Relaxed point defects in ZnN6 (P21/c)

Each is one defect in a periodic cell, named by the atoms that it adds and removes. Nearby atoms may have rearranged, and its site needn't be the most stable one. Unless it was free, the lattice is the bulk crystal's, which may come from another functional.

Ga in place of one Zn atom (GaN96Zn15, atomic moments summing to 0.7 μB), loosely relaxed in HSE06:
112
Lattice="-6.1083 0 6.7497 -7.6254 0 -6.8129 0 -16.0526 0" pbc="T T T"
N -7.321 -3.911 -5.969
Ga -7.743 -14.852 -5.682
N -7.425 -0.811 -5.483
N -7.23 -4.803 -5.273
N -5.941 -12.756 -5.106
N -5.878 -11.767 -4.55
N -9.038 -8.6 -4.629
N -5.594 -8.58 -4.6
N -9.299 -11.717 -4.52
N -7.166 -5.763 -4.534
N -7.043 -1.37 -4.484
Zn -8.892 -6.634 -4.082
Zn -5.452 -6.618 -4.027
N -10.118 -1.586 -3.702
N -6.689 -1.802 -3.478
N -7.835 -14.325 -3.375
N -4.373 -14.423 -3.191
Zn -9.024 -9.41 -2.775
Zn -5.596 -9.407 -2.755
N -7.434 -14.833 -2.419
N -8.732 -4.275 -2.396
N -10.847 -14.998 -2.267
N -10.743 -10.276 -2.304
N -7.312 -10.294 -2.306
N -3.883 -10.285 -2.307
N -5.167 -4.334 -2.286
N -4.007 -14.92 -2.232
N -8.873 -7.455 -2.236
N -5.458 -7.458 -2.19
N -8.626 -3.311 -1.803
N -10.678 -11.298 -1.656
N -7.245 -11.313 -1.653
N -5.078 -3.343 -1.736
N -3.814 -11.273 -1.605
N -7.011 -15.383 -1.442
N -10.361 -15.46 -1.265
N -11.867 -6.847 -1.309
N -3.618 -15.439 -1.218
N -8.45 -6.972 -1.216
N -4.999 -7.011 -1.17
N -1.574 -6.907 -1.237
N -8.531 -2.282 -1.169
N -5.03 -2.283 -1.151
N -11.946 -2.221 -1.238
N -1.613 -2.215 -1.187
N -10.589 -12.255 -1.049
N -7.155 -12.267 -1.042
Zn -6.782 -1.329 -0.996
N -3.716 -12.195 -0.949
Zn -10.227 -1.38 -0.723
Zn -3.345 -1.354 -0.739
N -11.474 -6.332 -0.371
N -8.054 -6.512 -0.252
N -1.153 -6.435 -0.289
N -4.567 -6.584 -0.206
N -12.54 -9.438 0.136
N -9.12 -9.655 0.219
N -2.293 -9.495 0.205
N -5.69 -9.699 0.266
Zn -6.948 -14.629 0.444
Zn -10.38 -14.671 0.599
Zn -3.525 -14.668 0.654
N -3.113 -3.858 0.883
N -6.583 -3.808 0.94
N -6.757 -0.538 0.932
N -12.122 -13.819 1.049
N -10.033 -3.767 0.978
N -8.649 -13.833 1.084
N -5.26 -13.816 1.101
N -1.826 -13.745 1.105
N -12.135 -9.02 1.116
N -10.245 -0.585 1.139
N -3.218 -0.573 1.125
N -8.717 -9.162 1.165
N -5.29 -9.189 1.204
N -1.868 -9.058 1.168
N -6.489 -4.765 1.545
N -3.03 -4.784 1.536
N -9.931 -4.73 1.573
N -1.787 -12.693 1.717
N -8.567 -12.841 1.781
N -5.188 -12.848 1.832
N -6.34 -0.973 1.977
N -2.848 -1.094 2.147
N -9.764 -1.043 2.145
N -4.856 -8.656 2.194
N -8.283 -8.647 2.164
N -9.854 -5.761 2.207
N -6.421 -5.789 2.194
N -2.974 -5.776 2.232
N -8.466 -11.916 2.433
N -5.088 -11.949 2.518
Zn -8.141 -6.666 2.622
Zn -4.706 -6.669 2.611
N -5.952 -1.38 2.97
N -9.32 -1.477 3.101
N -3.669 -14.563 3.592
N -7.034 -14.38 3.981
Zn -8.266 -9.383 4.051
Zn -4.828 -9.361 4.093
N -4.522 -4.065 4.134
N -7.9 -4.126 4.209
N -6.549 -10.243 4.524
N -8.138 -7.406 4.514
N -4.669 -7.384 4.514
N -4.41 -3.176 4.831
N -6.661 -14.9 4.923
N -7.795 -3.204 4.864
N -6.462 -11.186 5.285
N -6.254 -15.472 5.913
N -6.349 -12.064 5.997
Zn -6.02 -1.428 6.176

Ga in place of one Zn atom (GaN96Zn15, charge -1), loosely relaxed in HSE06:
112
Lattice="-6.1083 0 6.7497 -7.6254 0 -6.8129 0 -16.0526 0" pbc="T T T"
Ga -7.609 -14.502 -5.928
N -7.345 -3.855 -5.686
N -7.446 -0.435 -5.544
N -7.275 -4.85 -5.14
N -5.776 -12.61 -5.018
N -9.104 -8.654 -4.762
N -5.696 -8.68 -4.732
N -6.536 -11.78 -4.553
N -7.219 -5.914 -4.558
N -8.501 -11.796 -4.514
N -7.03 -0.973 -4.54
Zn -8.943 -6.757 -4.001
Zn -5.5 -6.77 -3.984
N -10.022 -1.631 -3.635
N -6.643 -1.506 -3.615
Zn -5.773 -10.194 -3.423
Zn -9.01 -10.137 -3.422
N -7.769 -14.574 -3.12
N -4.314 -14.377 -2.998
N -10.78 -10.382 -2.495
N -4.023 -10.361 -2.458
N -5.148 -4.166 -2.373
N -8.578 -4.233 -2.345
N -10.799 -15.072 -2.185
N -7.338 -15.017 -2.162
N -7.403 -10.303 -2.208
N -8.957 -7.458 -2.174
N -5.486 -7.445 -2.157
N -3.897 -14.864 -2.055
N -11.996 -3.127 -1.903
N -10.782 -11.397 -1.824
N -3.865 -11.261 -1.654
N -8.509 -3.287 -1.72
N -5.074 -3.222 -1.745
N -7.331 -11.312 -1.538
N -11.905 -6.767 -1.497
N -10.296 -15.484 -1.171
N -6.879 -15.486 -1.153
N -10.746 -12.343 -1.197
N -8.519 -7.053 -1.154
N -3.447 -15.373 -1.061
N -5.053 -7.006 -1.146
N -8.461 -2.27 -1.057
N -11.922 -2.209 -1.106
N -5.023 -2.21 -1.076
N -1.579 -2.151 -1.07
N -7.227 -12.239 -0.886
N -3.683 -12.086 -0.894
N -1.186 -6.299 -0.613
N -11.551 -6.23 -0.553
Zn -10.183 -1.4 -0.601
Zn -3.317 -1.302 -0.629
Zn -6.754 -1.406 -0.548
N -12.581 -9.246 -0.123
N -8.093 -6.686 -0.144
N -4.632 -6.62 -0.143
N -2.421 -9.234 -0.021
N -9.368 -9.995 0.229
N -5.714 -9.919 0.233
Zn -10.37 -14.614 0.68
Zn -6.858 -14.618 0.655
Zn -3.333 -14.6 0.843
N -12.201 -8.954 0.909
N -3.075 -3.874 0.875
N -1.959 -8.943 0.978
N -12.027 -13.729 1.146
N -8.898 -9.417 1.089
N -5.329 -9.348 1.137
N -10.108 -3.756 1.072
N -6.573 -3.68 1.067
N -8.606 -13.847 1.171
N -5.138 -13.8 1.176
N -10.198 -0.562 1.233
N -1.656 -13.712 1.277
N -3.252 -0.582 1.263
N -6.735 -0.534 1.265
N -2.99 -4.818 1.503
N -10.04 -4.773 1.581
N -6.504 -4.699 1.571
N -8.538 -12.858 1.872
N -5.123 -12.839 1.92
N -1.706 -12.593 1.883
N -8.396 -8.816 2.008
N -4.91 -8.748 2.097
N -9.959 -5.85 2.127
N -6.457 -5.772 2.123
Zn -8.184 -6.818 2.163
N -2.956 -5.825 2.176
N -2.81 -1.124 2.243
Zn -4.729 -6.764 2.303
N -9.745 -1 2.258
N -6.283 -0.944 2.3
N -8.438 -11.943 2.536
N -5.086 -11.949 2.624
N -9.322 -1.408 3.236
N -5.859 -1.323 3.288
N -3.647 -14.678 3.668
N -6.991 -14.357 3.8
Zn -8.414 -9.336 3.969
Zn -4.844 -9.323 4.044
N -8.168 -7.355 4.233
N -7.832 -3.953 4.174
N -4.456 -3.974 4.16
N -4.659 -7.335 4.326
N -6.642 -10.164 4.458
N -6.589 -14.794 4.767
N -7.744 -3.089 4.904
N -6.555 -11.147 5.164
N -7.717 -6.814 5.209
N -6.152 -15.291 5.783
N -6.436 -12.062 5.83
Zn -5.984 -1.269 6.138

S in place of one N atom (N95SZn16, charge +1), loosely relaxed in r2SCAN+rVV10:
112
Lattice="-6.1083 0 6.7497 -7.6254 0 -6.8129 0 -16.0526 0" pbc="T T T"
Zn -7.672 -14.715 -6.14
N -7.268 -3.722 -5.764
N -7.555 -0.604 -5.629
N -7.204 -4.718 -5.203
N -5.935 -12.798 -4.986
Zn -8.857 -6.782 -4.891
N -9.097 -8.771 -4.767
N -5.687 -8.618 -4.592
N -7.173 -5.789 -4.609
N -7.105 -1.061 -4.6
N -9.164 -11.823 -4.462
N -5.842 -11.834 -4.372
Zn -5.469 -6.641 -4.081
N -10.123 -1.524 -3.634
N -6.686 -1.504 -3.625
Zn -9.02 -10.108 -3.278
N -4.358 -14.493 -3.179
N -7.806 -14.432 -3.151
Zn -5.646 -9.38 -2.712
N -5.267 -4.186 -2.471
N -8.638 -4.116 -2.527
N -10.76 -10.366 -2.359
N -7.342 -10.331 -2.302
N -3.934 -10.283 -2.327
S -9.154 -7.412 -2.254
N -3.943 -14.963 -2.215
N -10.793 -14.91 -2.206
N -7.384 -14.904 -2.19
N -5.473 -7.415 -2.222
N -11.968 -3.243 -1.872
N -8.554 -3.186 -1.861
N -5.16 -3.239 -1.831
N -3.86 -11.298 -1.65
N -10.714 -11.284 -1.548
N -7.221 -11.279 -1.533
N -3.496 -15.451 -1.199
N -10.383 -15.412 -1.183
N -6.931 -15.396 -1.18
N -1.593 -7.084 -1.167
N -11.968 -6.926 -1.2
N -5.019 -6.927 -1.21
N -11.919 -2.231 -1.193
N -8.492 -2.191 -1.153
N -5.074 -2.228 -1.154
N -8.36 -6.747 -1.069
N -1.634 -2.281 -1.104
N -3.747 -12.236 -1.001
N -10.631 -12.134 -0.785
N -7.073 -12.142 -0.796
Zn -3.346 -1.369 -0.702
Zn -10.219 -1.337 -0.722
Zn -6.778 -1.32 -0.714
N -1.129 -6.67 -0.19
N -4.603 -6.458 -0.245
N -11.558 -6.441 -0.242
N -7.81 -6.254 -0.198
N -2.393 -9.735 0.085
N -12.56 -9.575 0.138
N -9.165 -9.557 0.164
N -5.735 -9.501 0.201
Zn -10.363 -14.69 0.717
Zn -6.937 -14.667 0.718
Zn -3.533 -14.713 0.677
N -9.996 -3.83 0.921
N -1.952 -9.263 1.028
N -6.542 -3.782 1.048
N -3.227 -3.763 0.992
N -12.104 -13.827 1.112
N -8.657 -13.777 1.128
N -5.209 -13.798 1.133
N -1.791 -13.814 1.126
N -12.184 -9.11 1.121
N -8.731 -9.084 1.115
N -5.29 -9.075 1.172
N -10.208 -0.604 1.167
N -6.768 -0.579 1.173
N -3.334 -0.594 1.175
N -9.901 -4.785 1.547
N -3.09 -4.756 1.546
N -6.458 -4.738 1.671
N -8.575 -12.756 1.788
N -5.122 -12.771 1.785
N -1.684 -12.795 1.754
N -8.26 -8.599 2.128
N -2.965 -5.821 2.138
N -4.811 -8.623 2.191
N -9.835 -5.818 2.202
N -9.764 -1.102 2.18
N -6.342 -1.071 2.197
N -2.902 -1.068 2.205
N -6.399 -5.776 2.319
N -8.459 -11.797 2.407
N -5.015 -11.81 2.402
Zn -8.125 -6.656 2.702
Zn -4.675 -6.648 2.726
N -9.351 -1.578 3.141
N -5.945 -1.543 3.166
N -7.021 -14.464 3.58
N -3.548 -14.43 3.632
Zn -8.3 -9.529 3.881
Zn -4.83 -9.409 4.066
N -4.413 -4.192 4.3
N -7.95 -4.301 4.43
N -6.626 -14.95 4.544
N -6.572 -10.262 4.485
N -8.16 -7.501 4.562
N -4.746 -7.434 4.589
N -7.832 -3.322 5.016
N -6.505 -11.273 5.17
N -6.204 -15.458 5.56
N -6.416 -12.209 5.825
Zn -6.023 -1.377 6.048

S in place of one N atom (N95SZn16, charge -1), loosely relaxed in r2SCAN+rVV10:
112
Lattice="-6.1083 0 6.7497 -7.6254 0 -6.8129 0 -16.0526 0" pbc="T T T"
Zn -7.732 -14.621 -6.241
N -7.287 -3.688 -5.767
N -7.567 -0.535 -5.674
N -7.2 -4.693 -5.213
N -8.78 -8.691 -4.906
N -5.985 -12.904 -4.823
N -5.629 -8.866 -4.627
N -7.155 -5.751 -4.615
N -7.119 -0.95 -4.628
N -9.295 -11.823 -4.494
Zn -5.433 -6.829 -4.532
Zn -8.958 -6.606 -4.496
N -5.92 -12.072 -4.039
N -10.107 -1.492 -3.595
N -6.702 -1.343 -3.632
N -4.405 -14.704 -3.192
N -7.907 -14.41 -3.155
Zn -9.244 -9.193 -2.863
N -5.176 -3.963 -2.835
Zn -5.718 -9.309 -2.654
N -8.522 -4.029 -2.646
N -5.353 -7.346 -2.507
S -9.866 -7.052 -2.485
N -10.834 -10.352 -2.355
N -10.871 -14.918 -2.259
N -7.513 -10.054 -2.27
N -3.98 -15.12 -2.206
N -7.468 -14.872 -2.198
N -4.034 -10.269 -2.228
N -5.122 -3.113 -2.069
N -8.481 -3.133 -1.936
N -10.69 -11.349 -1.672
N -11.95 -3.35 -1.732
N -3.97 -11.314 -1.607
N -7.437 -11.064 -1.585
N -4.979 -6.716 -1.543
N -5.071 -2.19 -1.269
N -1.571 -2.177 -1.264
N -3.529 -15.563 -1.174
N -10.445 -15.419 -1.242
N -6.998 -15.364 -1.196
N -11.893 -2.259 -1.188
N -8.455 -2.17 -1.178
N -1.701 -6.829 -1.105
N -10.529 -12.282 -1.022
N -3.863 -12.299 -1.028
N -7.322 -12.009 -0.943
N -12.301 -7.266 -0.863
Zn -10.189 -1.339 -0.803
Zn -6.738 -1.284 -0.811
N -7.651 -7.262 -0.719
N -4.64 -6.112 -0.624
Zn -3.333 -1.557 -0.54
N -1.255 -6.3 -0.185
N -11.699 -6.817 0.018
N -7.604 -6.443 0.033
N -2.304 -9.623 0.063
N -12.518 -10.108 0.274
N -5.637 -9.239 0.258
N -9.16 -9.657 0.398
Zn -10.432 -14.675 0.642
Zn -3.555 -14.691 0.632
N -3.201 -3.519 0.625
Zn -6.995 -14.688 0.71
N -9.867 -3.932 0.819
N -1.737 -9.164 0.964
N -12.142 -13.803 1.1
N -8.714 -13.832 1.117
N -5.267 -13.825 1.094
N -1.837 -13.829 1.072
N -10.225 -0.6 1.08
N -6.727 -0.609 1.105
N -12.14 -9.503 1.177
N -3.136 -4.5 1.234
N -3.346 -0.575 1.223
N -5.18 -8.92 1.268
N -6.24 -3.942 1.269
N -8.722 -9.186 1.352
N -9.771 -4.891 1.444
N -5.207 -12.774 1.712
N -1.765 -12.79 1.712
N -8.667 -12.87 1.87
N -3.059 -5.522 1.852
N -6.191 -4.905 1.892
N -9.718 -5.916 2.105
N -9.739 -1.098 2.074
N -6.262 -1.093 2.115
N -2.901 -1.035 2.25
N -5.133 -11.79 2.295
N -4.678 -8.594 2.32
N -8.251 -8.689 2.355
N -6.162 -5.945 2.539
N -8.6 -11.975 2.582
Zn -7.999 -6.706 2.762
N -9.286 -1.571 3.017
Zn -4.291 -6.678 3.12
N -5.825 -1.554 3.073
N -7.085 -14.636 3.503
N -3.647 -14.436 3.59
Zn -4.938 -9.469 4.104
N -7.885 -4.135 4.175
Zn -8.381 -9.365 4.312
N -6.628 -15.049 4.474
N -6.664 -10.369 4.487
N -4.399 -4.376 4.576
N -8.263 -7.365 4.664
N -7.761 -3.193 4.817
N -5.24 -7.653 4.966
N -6.587 -11.425 5.086
N -6.137 -15.472 5.496
N -6.483 -12.42 5.648
Zn -5.979 -1.383 6.056

S in place of one N atom (N95SZn16, atomic moments summing to 0.7 μB), loosely relaxed in r2SCAN+rVV10:
112
Lattice="-6.1083 0 6.7497 -7.6254 0 -6.8129 0 -16.0526 0" pbc="T T T"
Zn -7.714 -14.681 -6.169
N -7.386 -3.81 -5.741
N -7.566 -0.589 -5.644
N -7.3 -4.779 -5.132
N -5.934 -12.853 -4.921
N -8.909 -8.746 -4.785
N -5.639 -8.712 -4.651
N -7.106 -1.034 -4.615
N -7.234 -5.812 -4.486
N -9.195 -11.872 -4.387
Zn -8.97 -6.744 -4.276
Zn -5.483 -6.725 -4.288
N -5.823 -11.95 -4.223
N -10.135 -1.477 -3.618
N -6.676 -1.454 -3.634
N -4.394 -14.609 -3.207
N -7.838 -14.465 -3.168
Zn -9.111 -9.461 -2.858
Zn -5.612 -9.385 -2.737
N -5.229 -4.073 -2.667
N -8.663 -4.085 -2.58
N -10.814 -10.425 -2.407
N -5.215 -7.418 -2.39
N -3.915 -10.299 -2.306
N -7.36 -10.206 -2.289
N -3.972 -15.042 -2.23
N -10.858 -14.923 -2.246
N -7.411 -14.927 -2.205
S -9.606 -7.356 -2.158
N -8.56 -3.168 -1.902
N -5.143 -3.194 -1.936
N -11.997 -3.297 -1.814
N -10.716 -11.38 -1.655
N -3.85 -11.337 -1.669
N -7.278 -11.183 -1.559
N -4.844 -6.843 -1.393
N -3.521 -15.494 -1.2
N -10.432 -15.43 -1.231
N -6.952 -15.415 -1.195
N -11.943 -2.259 -1.179
N -8.491 -2.184 -1.177
N -5.078 -2.249 -1.164
N -3.758 -12.31 -1.069
N -12.231 -6.986 -1.102
N -1.638 -6.942 -1.148
N -1.647 -2.239 -1.137
N -10.578 -12.272 -0.947
N -7.172 -12.093 -0.869
N -7.507 -7.067 -0.862
Zn -10.231 -1.341 -0.791
Zn -3.37 -1.399 -0.653
Zn -6.773 -1.333 -0.732
N -4.522 -6.289 -0.437
N -1.243 -6.466 -0.179
N -11.917 -6.507 -0.107
N -7.48 -6.269 -0.088
N -2.28 -9.699 0.108
N -12.541 -9.788 0.152
N -5.636 -9.383 0.163
N -9.147 -9.625 0.258
Zn -3.525 -14.672 0.648
Zn -10.401 -14.696 0.66
Zn -6.957 -14.678 0.688
N -10.019 -3.899 0.73
N -1.796 -9.23 1.042
N -3.165 -3.705 0.96
N -12.123 -13.825 1.094
N -8.685 -13.833 1.112
N -5.237 -13.801 1.094
N -1.806 -13.813 1.094
N -12.158 -9.263 1.1
N -10.223 -0.62 1.106
N -8.719 -9.122 1.199
N -5.227 -8.975 1.157
N -6.538 -3.707 1.176
N -6.749 -0.585 1.153
N -3.369 -0.576 1.189
N -9.911 -4.84 1.377
N -3.109 -4.708 1.515
N -5.171 -12.737 1.688
N -8.61 -12.824 1.796
N -1.705 -12.807 1.777
N -6.455 -4.667 1.796
N -9.841 -5.855 2.055
N -3.052 -5.774 2.098
N -9.768 -1.126 2.109
N -5.084 -11.739 2.246
N -8.256 -8.6 2.196
N -4.791 -8.552 2.208
N -6.317 -1.064 2.178
N -2.925 -1.035 2.218
N -8.502 -11.883 2.441
N -6.412 -5.715 2.422
Zn -8.156 -6.624 2.744
Zn -4.686 -6.597 2.806
N -9.344 -1.606 3.065
N -5.914 -1.531 3.148
N -7.056 -14.541 3.553
N -3.63 -14.432 3.606
Zn -4.856 -9.456 4.017
Zn -8.301 -9.406 4.065
N -4.442 -4.275 4.403
N -8.009 -4.243 4.382
N -6.639 -15.001 4.52
N -6.585 -10.302 4.458
N -4.89 -7.474 4.638
N -8.166 -7.435 4.579
N -7.865 -3.275 4.979
N -6.513 -11.343 5.09
N -6.191 -15.477 5.54
N -6.414 -12.316 5.689
Zn -6.036 -1.385 6.06

S in place of one N atom (N95SZn16, charge +1), loosely relaxed in HSE06:
112
Lattice="-6.1083 0 6.7497 -7.6254 0 -6.8129 0 -16.0526 0" pbc="T T T"
Zn -7.657 -14.715 -6.14
N -7.276 -3.725 -5.752
N -7.553 -0.606 -5.624
N -7.214 -4.713 -5.198
N -5.922 -12.793 -4.986
Zn -8.874 -6.774 -4.872
N -9.098 -8.772 -4.76
N -5.675 -8.617 -4.6
N -7.189 -5.779 -4.61
N -7.102 -1.063 -4.603
N -9.162 -11.825 -4.465
N -5.831 -11.836 -4.38
Zn -5.483 -6.638 -4.09
N -10.123 -1.52 -3.648
N -6.685 -1.502 -3.638
Zn -9.007 -10.101 -3.265
N -4.357 -14.503 -3.164
N -7.803 -14.423 -3.135
Zn -5.63 -9.391 -2.726
N -5.275 -4.182 -2.472
N -8.647 -4.11 -2.528
N -10.757 -10.371 -2.359
N -7.325 -10.339 -2.295
N -3.92 -10.3 -2.327
N -3.943 -14.969 -2.21
N -10.79 -14.902 -2.199
N -7.383 -14.898 -2.187
S -9.176 -7.41 -2.222
N -5.475 -7.42 -2.225
N -11.981 -3.251 -1.871
N -8.564 -3.19 -1.867
N -5.171 -3.245 -1.836
N -3.848 -11.307 -1.65
N -10.714 -11.279 -1.548
N -7.209 -11.277 -1.525
N -3.496 -15.458 -1.203
N -10.38 -15.411 -1.188
N -6.93 -15.397 -1.188
N -1.604 -7.076 -1.169
N -11.968 -6.92 -1.21
N -5.024 -6.927 -1.222
N -11.935 -2.249 -1.189
N -8.505 -2.207 -1.155
N -5.088 -2.246 -1.154
N -8.364 -6.733 -1.094
N -1.648 -2.296 -1.108
N -3.74 -12.238 -1.01
N -10.638 -12.121 -0.791
N -7.068 -12.133 -0.796
Zn -3.364 -1.381 -0.696
Zn -10.233 -1.34 -0.723
Zn -6.79 -1.326 -0.71
N -4.612 -6.455 -0.27
N -11.568 -6.433 -0.261
N -1.148 -6.663 -0.198
N -7.82 -6.242 -0.237
N -2.387 -9.737 0.11
N -12.543 -9.581 0.153
N -9.153 -9.553 0.182
N -5.717 -9.506 0.217
Zn -10.353 -14.689 0.712
Zn -6.926 -14.669 0.708
Zn -3.526 -14.71 0.672
N -10.002 -3.835 0.924
N -1.949 -9.263 1.041
N -3.226 -3.764 0.998
N -12.09 -13.813 1.112
N -8.646 -13.768 1.13
N -5.202 -13.786 1.136
N -1.78 -13.798 1.128
N -12.17 -9.114 1.124
N -8.723 -9.083 1.124
N -6.55 -3.782 1.054
N -5.277 -9.078 1.178
N -10.208 -0.608 1.169
N -6.768 -0.584 1.177
N -3.338 -0.597 1.18
N -9.911 -4.781 1.544
N -3.096 -4.75 1.546
N -6.468 -4.732 1.669
N -8.565 -12.755 1.787
N -5.117 -12.767 1.786
N -1.675 -12.79 1.756
N -8.258 -8.594 2.129
N -2.976 -5.81 2.133
N -4.802 -8.622 2.187
N -9.847 -5.806 2.198
N -9.762 -1.108 2.173
N -6.34 -1.075 2.191
N -2.903 -1.069 2.201
N -6.408 -5.764 2.312
N -8.454 -11.803 2.4
N -5.015 -11.811 2.393
Zn -8.133 -6.642 2.713
Zn -4.681 -6.642 2.721
N -9.349 -1.584 3.122
N -5.943 -1.545 3.15
N -7.018 -14.468 3.599
N -3.546 -14.419 3.653
Zn -8.283 -9.536 3.882
Zn -4.824 -9.409 4.061
N -4.422 -4.191 4.306
N -7.951 -4.304 4.437
N -6.559 -10.28 4.487
N -6.623 -14.953 4.551
N -8.166 -7.495 4.57
N -4.743 -7.429 4.587
N -7.84 -3.331 5.016
N -6.496 -11.283 5.169
N -6.2 -15.461 5.558
N -6.408 -12.212 5.818
Zn -6.044 -1.385 6.056

S in place of one N atom (N95SZn16, atomic moments summing to 0.6 μB), loosely relaxed in HSE06:
112
Lattice="-6.1083 0 6.7497 -7.6254 0 -6.8129 0 -16.0526 0" pbc="T T T"
Zn -7.7 -14.68 -6.163
N -7.387 -3.815 -5.733
N -7.564 -0.594 -5.638
N -7.307 -4.775 -5.13
N -5.922 -12.85 -4.917
N -8.908 -8.734 -4.781
N -5.632 -8.711 -4.659
N -7.106 -1.047 -4.62
N -7.244 -5.805 -4.49
N -9.186 -11.874 -4.379
Zn -8.983 -6.733 -4.254
Zn -5.493 -6.723 -4.282
N -5.817 -11.956 -4.224
N -6.679 -1.469 -3.651
N -10.132 -1.478 -3.637
N -4.389 -14.59 -3.192
N -7.835 -14.467 -3.158
Zn -9.093 -9.47 -2.864
Zn -5.597 -9.392 -2.749
N -5.231 -4.07 -2.66
N -8.682 -4.085 -2.578
N -10.803 -10.432 -2.407
N -5.218 -7.423 -2.387
N -3.901 -10.308 -2.301
N -7.343 -10.216 -2.288
N -3.968 -15.023 -2.225
N -10.856 -14.916 -2.241
N -7.409 -14.932 -2.208
S -9.617 -7.343 -2.135
N -8.58 -3.178 -1.903
N -5.152 -3.2 -1.935
N -12.007 -3.303 -1.815
N -10.71 -11.381 -1.659
N -3.839 -11.338 -1.663
N -7.27 -11.19 -1.565
N -4.848 -6.847 -1.399
N -3.517 -15.481 -1.206
N -10.426 -15.431 -1.24
N -6.949 -15.424 -1.208
N -1.645 -6.945 -1.152
N -11.959 -2.273 -1.179
N -5.092 -2.264 -1.162
N -8.51 -2.206 -1.176
N -3.75 -12.3 -1.066
N -12.226 -6.968 -1.107
N -1.664 -2.26 -1.141
N -10.58 -12.269 -0.961
N -7.173 -12.096 -0.888
N -7.509 -7.069 -0.873
Zn -10.249 -1.346 -0.773
Zn -3.384 -1.393 -0.653
Zn -6.792 -1.345 -0.718
N -4.525 -6.29 -0.457
N -1.261 -6.467 -0.191
N -11.922 -6.49 -0.122
N -7.508 -6.241 -0.137
N -2.276 -9.71 0.144
N -12.521 -9.787 0.161
N -5.623 -9.403 0.188
N -9.127 -9.64 0.266
Zn -10.381 -14.685 0.646
Zn -3.51 -14.66 0.646
Zn -6.939 -14.672 0.672
N -10.014 -3.911 0.726
N -3.181 -3.723 0.967
N -12.106 -13.81 1.095
N -8.667 -13.81 1.104
N -5.225 -13.782 1.096
N -1.791 -13.798 1.107
N -12.144 -9.262 1.099
N -1.795 -9.23 1.061
N -10.224 -0.612 1.119
N -8.708 -9.135 1.196
N -5.217 -8.99 1.169
N -6.555 -3.711 1.17
N -6.756 -0.583 1.162
N -3.365 -0.571 1.192
N -9.916 -4.845 1.364
N -3.121 -4.713 1.523
N -5.165 -12.727 1.691
N -8.593 -12.814 1.792
N -1.691 -12.802 1.792
N -6.48 -4.672 1.771
N -9.851 -5.854 2.037
N -3.065 -5.768 2.112
N -9.769 -1.122 2.111
N -5.086 -11.74 2.248
N -8.25 -8.61 2.185
N -4.781 -8.56 2.209
N -6.318 -1.06 2.178
N -2.921 -1.036 2.211
N -8.489 -11.883 2.435
N -6.434 -5.719 2.385
Zn -8.172 -6.636 2.744
Zn -4.712 -6.6 2.803
N -9.348 -1.607 3.053
N -5.912 -1.517 3.14
N -7.061 -14.534 3.573
N -3.628 -14.421 3.625
Zn -4.846 -9.447 4.031
Zn -8.287 -9.412 4.053
N -4.445 -4.271 4.406
N -8.021 -4.245 4.378
N -6.644 -14.991 4.53
N -6.574 -10.309 4.47
N -4.878 -7.462 4.642
N -8.162 -7.441 4.581
N -7.88 -3.286 4.972
N -6.505 -11.341 5.104
N -6.196 -15.472 5.54
N -6.41 -12.303 5.701
Zn -6.055 -1.386 6.058
